Relaxed structures from a DFT study of the aqueous equilibrium [TaF5(OH)]⁻ ⇌ [TaOF5]²⁻ + H⁺

They can include metastable forms and fragments. Learned potentials proposed many of the starting structures.

A dissolved species (5 F, 1 H, 1 O and 1 Ta atoms, charge -1, singlet), relaxed in B3LYP-D4 in a continuum of water:
8
pbc="F F F"
Ta 0.163 -0.233 -0.042
F -1.113 -1.426 0.808
F -0.618 -0.649 -1.77
F 1.291 -1.814 -0.295
F 1.076 -0.002 1.658
F 1.571 0.768 -0.928
O -0.916 1.286 0.207
H -1.454 2.07 0.363

A dissolved species (5 F, 1 H, 1 O and 1 Ta atoms, charge -1, singlet), relaxed in B3LYP-D4 in a continuum of water:
8
pbc="F F F"
Ta -0.275 0.046 0.067
F -0.434 -1.776 0.72
F -0.342 1.891 -0.532
F -0.925 -0.522 -1.672
F 0.152 0.655 1.861
F -2.157 0.252 0.576
O 1.53 -0.176 -0.407
H 2.451 -0.369 -0.614

A dissolved species with 12 outer waters (5 F, 25 H, 13 O and 1 Ta atoms, charge -1, singlet), relaxed in B3LYP-D4 in a continuum of water:
44
pbc="F F F"
Ta -1.517 1.488 -0.44
F -2.343 -0.246 -0.077
F -0.888 3.291 -0.8
F -1.693 1.158 -2.35
F -1.573 1.873 1.461
F -3.355 2.227 -0.581
O 0.22 0.785 -0.406
H 1 0.705 -1.045
O -1.58 -4.164 0.628
H -1.173 -3.675 -0.123
H -0.873 -4.736 0.962
O -2.072 -1.936 2.248
H -2.222 -1.267 1.557
H -1.908 -2.764 1.739
O 0.15 -0.673 -3.572
H 0.013 -1.362 -2.887
H -0.546 -0.021 -3.37
O 1.382 -1.574 0.601
H 0.88 -0.744 0.466
H 2.306 -1.292 0.399
O -0.492 -2.403 -1.316
H -1.151 -1.741 -1.044
H 0.28 -2.209 -0.738
O 0.826 1.384 2.951
H 0.002 1.654 2.509
H 0.712 0.411 3.093
O 0.48 -1.351 3.22
H 0.955 -1.552 2.383
H -0.459 -1.534 2.978
O 3.754 -0.293 -0.071
H 3.531 0.501 0.468
H 3.357 -0.074 -0.939
O 2.124 0.646 -2.164
H 1.54 0.279 -2.87
H 2.169 1.62 -2.257
O 2.082 3.323 -1.192
H 1.118 3.43 -1.125
H 2.333 2.896 -0.342
O 2.847 2.011 1.218
H 2.117 1.777 1.851
H 3.483 2.523 1.74
O -5.645 0.669 -0.983
H -4.843 1.207 -0.841
H -5.329 -0.246 -0.94

A dissolved species with 12 outer waters (5 F, 25 H, 13 O and 1 Ta atoms, charge -1, singlet), relaxed in B3LYP-D4 in a continuum of water:
44
pbc="F F F"
Ta -1.765 0.927 2.451
F -2.232 -0.889 2.989
F -1.502 2.787 1.912
F -2.541 0.555 0.698
F -1.214 1.329 4.258
F -3.587 1.474 2.956
O -0.046 0.438 1.871
H 0.606 0.373 1.094
O -1.148 2.27 -2.588
H -0.978 2.614 -3.478
H -0.752 1.358 -2.564
O 1.824 -2.038 -3.104
H 1.097 -1.394 -2.913
H 1.374 -2.871 -3.312
O 1.54 0.333 -0.127
H 2.193 -0.401 -0.217
H 2.011 1.2 -0.231
O 2.93 -1.958 -0.617
H 2.605 -2.073 -1.548
H 3.892 -2.076 -0.649
O -0.068 -0.196 -2.28
H 0.473 0.016 -1.48
H -0.782 -0.803 -1.955
O -1.31 -2.866 1.042
H -0.327 -2.945 1.147
H -1.592 -2.244 1.736
O 1.418 -1.32 3.529
H 2.265 -0.9 3.74
H 0.906 -0.631 3.053
O -0.144 3.69 -0.431
H -0.521 3.196 -1.198
H -0.627 3.364 0.35
O 1.397 -3.124 1.411
H 1.508 -2.509 2.172
H 1.947 -2.745 0.691
O -2.006 -1.915 -1.412
H -1.747 -2.269 -0.521
H -2.042 -2.691 -1.99
O 2.447 2.86 -0.418
H 2.901 3.223 0.358
H 1.525 3.229 -0.378
O -3.682 1.996 -1.448
H -2.839 2.138 -1.933
H -3.405 1.489 -0.665

A dissolved species (5 F, 1 O and 1 Ta atoms, charge -2, singlet), relaxed in B3LYP-D4 in a continuum of water:
7
pbc="F F F"
Ta 0.08 -0.13 -0.019
F -1.653 -0.909 -0.55
F -1.018 1.62 0.23
F 1.602 0.981 0.565
F -0.376 -0.454 1.873
F 0.329 0.527 -1.863
O 1.035 -1.636 -0.236

A dissolved species with 12 outer waters (5 F, 24 H, 13 O and 1 Ta atoms, charge -2, singlet), relaxed in B3LYP-D4 in a continuum of water:
43
pbc="F F F"
Ta -1.133 -1.021 -1.408
F -2.025 -2.753 -1.416
F -3.079 -0.254 -1.703
F -0.651 0.916 -1.426
F -1.58 -0.811 0.502
F -1.063 -1.017 -3.358
O 0.538 -1.611 -1.133
O 4.473 -1.036 0.092
H 4.755 -1.9 0.469
H 3.607 -0.839 0.528
O 1.21 2.01 0.397
H 0.595 2.551 0.941
H 0.644 1.674 -0.323
O 3.049 -2.201 -2.034
H 3.61 -1.725 -1.378
H 2.125 -1.999 -1.744
O -1.937 2.169 3.802
H -1.532 2.71 3.079
H -2.556 2.769 4.245
O -2.285 3.027 -0.507
H -1.702 2.352 -0.903
H -3.085 2.509 -0.239
O -4.373 1.341 0.116
H -4.013 0.696 -0.529
H -4.092 0.982 0.991
O -3.312 0.202 2.418
H -2.826 0.894 2.926
H -2.637 -0.215 1.848
O 3.637 -4.682 -1.088
H 3.392 -3.815 -1.509
H 4.138 -5.161 -1.765
O 5.134 -3.627 0.967
H 6.07 -3.842 0.838
H 4.66 -4.088 0.231
O 1.932 -0.588 1.085
H 1.436 -1.019 0.354
H 1.708 0.365 0.975
O -0.79 3.491 1.696
H -0.625 4.441 1.796
H -1.392 3.402 0.906
O -3.484 1.944 -3.288
H -3.197 2.64 -2.675
H -3.344 1.12 -2.775

A dissolved species with 12 outer waters (5 F, 24 H, 13 O and 1 Ta atoms, charge -2, singlet), relaxed in B3LYP-D4 in a continuum of water:
43
pbc="F F F"
Ta 0.547 1.62 0.895
F -1.42 1.469 1.19
F 0.421 3.058 2.377
F 2.449 2.02 0.895
F 0.811 0.396 2.42
F 0.202 3.09 -0.334
O 0.623 0.312 -0.357
O -2.803 -0.987 0.849
H -2.001 -1.511 0.606
H -2.446 -0.095 1.015
O -0.509 -2.189 -0.075
H -0.024 -1.332 -0.138
H 0.042 -2.777 0.496
O -3.748 -1.095 -1.784
H -3.507 -1.03 -0.83
H -2.97 -1.55 -2.184
O 5.003 0.8 -1.3
H 5.588 0.364 -1.937
H 4.286 0.145 -1.132
O 1.04 -3.736 1.612
H 1.715 -3.033 1.797
H 1.528 -4.44 1.159
O -1.325 -2.168 -2.736
H -1 -2.356 -1.827
H -0.959 -1.27 -2.919
O 2.961 -0.981 -0.716
H 2.086 -0.512 -0.684
H 2.836 -1.728 -1.321
O 2.741 -1.629 1.992
H 2.106 -0.935 2.252
H 2.921 -1.435 1.043
O -2.981 1.443 -2.623
H -3.067 2.016 -1.828
H -3.336 0.568 -2.335
O -0.394 0.464 -2.926
H -1.276 0.893 -2.815
H -0.008 0.451 -2.019
O -3.188 2.998 -0.304
H -2.607 2.493 0.299
H -4.075 2.913 0.076
O 1.288 2.75 4.916
H 0.974 2.884 3.994
H 1.478 3.642 5.242
